Relaxed surfaces of CoGeTe (Pbca)

Miller indices refer to the conventional cell with roughly a = 6.2 Å, b = 6.2 Å, c = 11.1 Å. A slab's termination, or an adsorbate's site, needn't be the most stable one. Unless it was free, the lattice is the bulk crystal's, which may come from another functional.

A (001) slab (8 Co, 8 Ge and 8 Te atoms), relaxed in r2SCAN+rVV10:
24
Lattice="6.1469 0 0 0 6.1849 0 0 0 23.6841" pbc="T T F"
Te 2.341 2.957 7.071
Te 0.732 6.049 7.071
Co 3.039 0.72 7.935
Co 0.035 3.812 7.935
Ge 5.18 1.683 8.263
Ge 4.04 4.775 8.263
Ge 2.055 1.428 9.842
Ge 1.018 4.52 9.842
Co 6.134 2.417 10.305
Co 3.087 5.51 10.305
Te 5.415 0.072 11.013
Te 3.805 3.165 11.013
Te 2.342 0.072 12.671
Te 0.731 3.165 12.671
Co 3.06 2.417 13.379
Co 0.013 5.51 13.379
Ge 5.129 1.428 13.842
Ge 4.091 4.52 13.842
Ge 2.107 1.683 15.421
Ge 0.966 4.775 15.421
Co 6.112 0.72 15.749
Co 3.108 3.812 15.749
Te 5.415 2.957 16.613
Te 3.806 6.049 16.613

A (010) slab (16 Co, 16 Ge and 16 Te atoms), relaxed in r2SCAN+rVV10:
48
Lattice="6.1469 0 0 0 11.0748 0 0 0 26.3355" pbc="T T F"
Ge 5.204 5.861 7.519
Ge 2.13 10.751 7.519
Te 2.494 7.462 8.278
Te 5.567 9.15 8.278
Te 0.13 2.116 8.509
Te 3.204 3.421 8.509
Co 0.163 6.87 9.244
Co 3.236 9.742 9.244
Co 2.288 1.172 9.332
Co 5.361 4.365 9.332
Ge 4.403 0.517 9.852
Ge 1.329 5.021 9.852
Ge 4.182 6.353 10.166
Ge 1.109 10.259 10.166
Co 0.112 1.218 10.955
Co 3.185 4.319 10.955
Te 0.875 7.522 11.606
Te 3.949 9.09 11.606
Te 2.414 2.008 11.69
Te 5.487 3.53 11.69
Co 3.222 6.762 12.324
Co 0.148 9.85 12.324
Ge 5.277 0.74 13.038
Ge 2.204 4.797 13.038
Ge 5.277 6.278 13.298
Ge 2.204 10.334 13.298
Co 3.222 1.225 14.012
Co 0.148 4.312 14.012
Te 2.414 7.545 14.645
Te 5.487 9.067 14.645
Te 0.875 1.985 14.729
Te 3.949 3.552 14.729
Co 0.112 6.755 15.38
Co 3.185 9.857 15.38
Ge 4.182 0.816 16.17
Ge 1.109 4.722 16.17
Ge 4.403 6.054 16.483
Ge 1.329 10.558 16.483
Co 2.288 6.71 17.003
Co 5.361 9.902 17.003
Co 0.163 1.332 17.092
Co 3.236 4.205 17.092
Te 0.13 7.654 17.827
Te 3.204 8.958 17.827
Te 2.494 1.925 18.057
Te 5.567 3.613 18.057
Ge 5.204 0.324 18.817
Ge 2.13 5.214 18.817

A (011) slab (16 Co, 16 Ge and 16 Te atoms), relaxed in r2SCAN+rVV10:
48
Lattice="6.1469 0 0 0 12.6848 0 0 0 25.0493" pbc="T T F"
Te 5.767 9.13 7.819
Te 5.473 2.832 7.866
Ge 4.485 5.777 8.209
Co 3.254 3.849 8.506
Ge 4.717 12.385 8.467
Co 3.734 10.292 8.557
Ge 1.628 10.854 8.552
Te 2.325 1.48 8.663
Ge 1.115 4.772 8.833
Co 0.188 6.908 8.774
Te 2.611 7.874 8.868
Co 6.1 1.083 9.727
Co 6.048 11.002 9.918
Ge 5.184 7.383 10.691
Te 3.827 4.308 10.813
Ge 4.017 1.196 10.865
Co 0.007 5.272 11.01
Te 3.819 10.655 10.96
Co 3.104 8.266 11.352
Ge 0.971 12.43 11.392
Te 0.728 2.839 11.477
Ge 2.046 6.224 11.602
Te 0.737 9.281 11.629
Co 3.045 12.5 12.498
Co 3.102 2.578 12.551
Te 5.41 5.797 13.42
Ge 4.101 8.854 13.447
Te 5.419 12.239 13.572
Ge 5.176 2.649 13.657
Co 3.043 6.812 13.698
Co 6.14 9.806 14.039
Te 2.328 4.424 14.089
Ge 2.13 1.197 14.184
Te 2.319 10.77 14.236
Ge 0.963 7.696 14.359
Co 0.098 4.076 15.131
Co 0.047 1.31 15.322
Te 3.536 7.204 16.182
Ge 5.032 10.306 16.217
Co 5.959 8.17 16.275
Te 3.822 0.914 16.386
Ge 4.519 4.224 16.497
Co 2.413 4.786 16.492
Co 2.893 11.229 16.543
Ge 1.429 2.693 16.583
Ge 1.662 9.301 16.84
Te 0.38 5.948 17.23
Te 0.673 12.246 17.184

A (102) slab (24 Co, 24 Ge and 24 Te atoms), relaxed in r2SCAN+rVV10:
72
Lattice="6.1849 0 0 0 16.5465 0 0 0 29.0746" pbc="T T F"
Te 3.71 0.609 7.587
Ge 1.425 1.94 7.857
Te 0.205 5.855 8.148
Te 0.308 15.086 8.763
Co 5.918 0.991 9.018
Te 3.003 4.733 9.25
Co 0.705 3.586 9.348
Co 2.279 16.409 9.597
Ge 4.677 2.766 9.734
Co 0.444 7.674 9.669
Ge 1.306 9.648 10.248
Ge 1.605 1.802 10.541
Ge 4.286 15.859 10.56
Ge 4.738 7.421 10.727
Ge 1.664 6.726 11.303
Te 3.164 12.929 11.27
Ge 1.425 14.984 11.275
Co 3.782 1.411 11.403
Co 5.536 9.453 11.415
Co 5.417 14.088 11.464
Te 6.083 4.658 11.617
Co 3.685 5.643 11.609
Te 3.138 9.597 12.267
Te 0.063 11.772 12.348
Te 6.067 1.348 12.498
Te 2.988 3.499 12.721
Co 2.391 7.329 13.439
Co 0.646 15.655 13.38
Te 3.001 0.137 13.466
Te 0.052 8.332 13.493
Co 2.385 11.737 13.489
Ge 4.733 14.559 13.587
Co 0.644 3.461 13.741
Ge 4.438 6.236 13.812
Ge 1.661 13.775 14.308
Ge 4.514 11.329 14.47
Ge 1.422 5.481 14.605
Ge 4.753 3.035 14.767
Ge 1.346 10.574 15.262
Co 3.737 13.349 15.334
Ge 1.641 2.25 15.488
Te 6.093 0.126 15.609
Co 5.477 5.073 15.585
Te 3.144 8.478 15.582
Co 5.484 9.48 15.636
Co 3.739 1.155 15.695
Te 6.081 13.311 16.354
Te 2.974 15.462 16.577
Te 3.156 5.038 16.727
Te 0.045 7.213 16.808
Co 0.592 11.166 17.465
Te 2.991 12.152 17.458
Co 2.324 2.722 17.611
Co 2.443 7.356 17.66
Co 0.689 15.398 17.672
Ge 4.518 1.826 17.8
Te 0.071 3.881 17.805
Ge 4.756 10.084 17.772
Ge 1.646 9.389 18.348
Ge 1.194 0.951 18.515
Ge 4.698 15.007 18.534
Ge 4.398 7.162 18.827
Ge 1.585 14.044 19.34
Co 3.536 9.136 19.406
Co 5.372 0.401 19.478
Co 3.798 13.224 19.727
Te 6.095 12.077 19.825
Co 2.825 15.819 20.056
Te 3.4 1.724 20.312
Te 3.297 10.955 20.927
Ge 4.518 14.87 21.217
Te 0.618 16.201 21.487
